Relaxed structures: Fm-3m KBr(100) on Pmc21 AlGaN2(010) [wurtzite (10-10)]

3 cells of KBr(100) on 4 of AlGaN2(010), with [001] along [100]; the film is strained by +3.6% and −4.0% in the plane and +0.4% along its normal. The learned potential PET-MAD placed the film on the substrate, for up to three pairs of terminations. DFT then relaxed up to 6 Å on each side of the interface, with the rest of the substrate held and the rest of the film rigid, and the same atoms of each slab alone.

The interface (32 Al, 18 Br, 32 Ga, 18 K and 64 N atoms), relaxed in r2SCAN+rVV10:
164
Lattice="-6.2829 0 0 -3.1415 -10.1755 0 0 0 53.76" pbc="T T F"
N -6.283 -8.211 7.382
N -3.141 -8.211 7.382
N -6.283 -3.123 7.382
N -3.141 -3.123 7.382
Ga -6.283 -10.006 7.596
Ga -3.142 -10.006 7.596
Ga -6.283 -4.918 7.596
Ga -3.142 -4.918 7.596
Al -7.853 -7.644 8.145
Al -4.711 -7.644 8.145
Al -4.711 -2.557 8.145
Al -1.57 -2.557 8.145
N -7.853 -5.753 8.251
N -4.712 -5.753 8.251
N -4.712 -0.666 8.251
N -1.57 -0.666 8.251
N -7.854 -8.281 9.986
N -4.713 -8.281 9.986
N -4.713 -3.193 9.986
N -1.571 -3.193 9.986
Al -7.854 -10.164 10.07
Al -4.712 -10.164 10.07
Al -4.712 -5.076 10.07
Al -1.571 -5.076 10.07
Ga -6.283 -7.645 10.914
Ga -3.142 -7.645 10.914
N -6.283 -5.677 10.896
N -3.142 -5.677 10.896
Ga -6.283 -2.558 10.914
Ga -3.142 -2.558 10.914
N -6.283 -0.589 10.896
N -3.142 -0.589 10.896
Ga -6.283 -10.173 12.754
Ga -3.142 -10.173 12.754
N -6.283 -8.212 12.783
N -3.142 -8.212 12.783
Ga -6.283 -5.086 12.754
Ga -3.142 -5.086 12.754
N -6.283 -3.124 12.783
N -3.142 -3.124 12.783
Al -7.854 -7.631 13.655
Al -4.712 -7.631 13.655
N -7.854 -5.743 13.692
N -4.712 -5.743 13.692
Al -4.712 -2.544 13.655
Al -1.571 -2.544 13.655
N -4.712 -0.655 13.692
N -1.571 -0.655 13.692
N -7.854 -8.287 15.42
N -4.712 -8.287 15.42
N -4.712 -3.199 15.42
N -1.571 -3.199 15.42
Al -4.712 -5.088 15.457
Al -1.571 -5.088 15.457
Al -4.712 0 15.457
Al -1.571 0 15.457
N -6.283 -5.668 16.329
N -3.142 -5.668 16.329
N -6.283 -0.58 16.329
N -3.142 -0.58 16.329
Ga -6.283 -7.629 16.358
Ga -3.142 -7.629 16.358
Ga -6.283 -2.542 16.358
Ga -3.142 -2.542 16.358
Ga -6.283 -10.173 18.189
Ga -3.142 -10.173 18.189
N -6.283 -8.212 18.218
N -3.142 -8.212 18.218
Ga -6.283 -5.086 18.189
Ga -3.142 -5.086 18.189
N -6.283 -3.124 18.218
N -3.142 -3.124 18.218
Al -7.854 -7.631 19.09
Al -4.712 -7.631 19.09
N -7.854 -5.743 19.127
N -4.712 -5.743 19.127
Al -4.712 -2.544 19.09
Al -1.571 -2.544 19.09
N -4.712 -0.655 19.127
N -1.571 -0.655 19.127
N -7.854 -8.287 20.855
N -4.712 -8.287 20.855
Al -4.712 -5.088 20.892
Al -1.571 -5.088 20.892
N -4.712 -3.199 20.855
N -1.571 -3.199 20.855
Al -4.712 0 20.892
Al -1.571 0 20.892
Ga -6.283 -7.629 21.794
Ga -3.142 -7.629 21.794
N -6.283 -5.668 21.764
N -3.142 -5.668 21.764
Ga -6.283 -2.542 21.794
Ga -3.142 -2.542 21.794
N -6.283 -0.58 21.764
N -3.142 -0.58 21.764
Ga -6.282 -10.167 23.62
Ga -6.283 -5.097 23.643
Ga -3.141 -5.103 23.629
N -3.14 -3.14 23.634
Ga -6.284 -0.01 23.632
N -6.285 -8.204 23.657
N -3.142 -8.22 23.653
N -6.285 -3.126 23.665
Al -7.864 -7.619 24.508
Al -4.705 -7.619 24.504
Al -4.69 -2.531 24.477
Al -1.594 -2.532 24.484
N -4.701 -0.645 24.537
N -1.582 -0.646 24.543
N -7.86 -5.734 24.566
N -4.705 -5.735 24.562
N -7.85 -8.282 26.32
N -4.722 -8.282 26.308
N -4.67 -3.218 26.286
N -1.614 -3.218 26.305
Al -4.68 -5.115 26.396
Al -1.602 -5.119 26.402
Al -4.693 -0.004 26.363
Al -1.588 -0.003 26.373
Ga -6.278 -2.391 26.807
Ga -6.283 -7.431 26.987
Ga -3.149 -2.389 27.11
N -6.279 -0.62 27.065
Ga -3.148 -7.575 27.159
N -3.143 -5.716 27.235
N -6.279 -5.612 27.169
N -3.143 -0.552 27.175
Br -3.302 -8.842 29.512
K -6.465 -3.819 29.667
Br -3.3 -2.854 29.746
K -6.454 -9.868 29.799
K -3.374 -5.916 30.082
Br -6.505 -6.791 30.37
Br -6.435 -2.902 32.943
K -3.291 -9.544 32.985
Br -6.432 -9.779 33.229
K -3.294 -2.864 33.242
Br -3.313 -6.178 33.322
K -6.453 -6.343 33.384
K -6.44 -9.66 36.507
Br -3.298 -9.66 36.507
Br -6.44 -6.268 36.507
K -3.298 -6.268 36.507
K -6.44 -2.876 36.507
Br -3.298 -2.876 36.507
Br -6.44 -9.66 39.792
K -3.298 -9.66 39.792
K -6.44 -6.268 39.792
Br -3.298 -6.268 39.792
Br -6.44 -2.876 39.792
K -3.298 -2.876 39.792
K -6.432 -9.654 43.078
Br -3.291 -9.659 43.068
Br -6.432 -6.268 43.068
K -3.291 -6.262 43.078
K -6.432 -2.871 43.078
Br -3.291 -2.876 43.068
K -3.297 -9.659 46.33
K -6.438 -6.267 46.33
K -3.297 -2.875 46.33
Br -6.437 -9.659 46.361
Br -3.296 -6.267 46.361
Br -6.437 -2.875 46.361

The strained slab of Fm-3m KBr(100) alone (18 Br and 18 K atoms), relaxed in r2SCAN+rVV10:
36
Lattice="-6.2829 0 0 -3.1415 -10.1755 0 0 0 30.24" pbc="T T F"
K -6.439 -9.662 6.922
Br -3.297 -9.661 6.908
Br -6.438 -6.269 6.908
K -3.297 -6.27 6.922
K -6.439 -2.878 6.922
Br -3.297 -2.877 6.908
Br -6.439 -9.662 10.198
K -3.297 -9.663 10.194
K -6.439 -6.271 10.194
Br -3.297 -6.27 10.198
Br -6.439 -2.878 10.198
K -3.297 -2.879 10.194
K -6.439 -9.663 13.479
Br -3.298 -9.663 13.479
Br -6.439 -6.271 13.479
K -3.298 -6.271 13.479
K -6.439 -2.879 13.479
Br -3.298 -2.879 13.479
Br -6.439 -9.663 16.764
K -3.298 -9.663 16.764
K -6.439 -6.271 16.764
Br -3.298 -6.271 16.764
Br -6.439 -2.879 16.764
K -3.298 -2.879 16.764
K -6.432 -9.657 20.05
Br -3.29 -9.662 20.039
Br -6.432 -6.27 20.039
K -3.291 -6.265 20.05
K -6.432 -2.873 20.05
Br -3.29 -2.878 20.039
Br -6.437 -9.662 23.332
K -3.296 -9.662 23.302
K -6.438 -6.27 23.302
Br -3.296 -6.27 23.332
Br -6.437 -2.878 23.332
K -3.296 -2.878 23.302
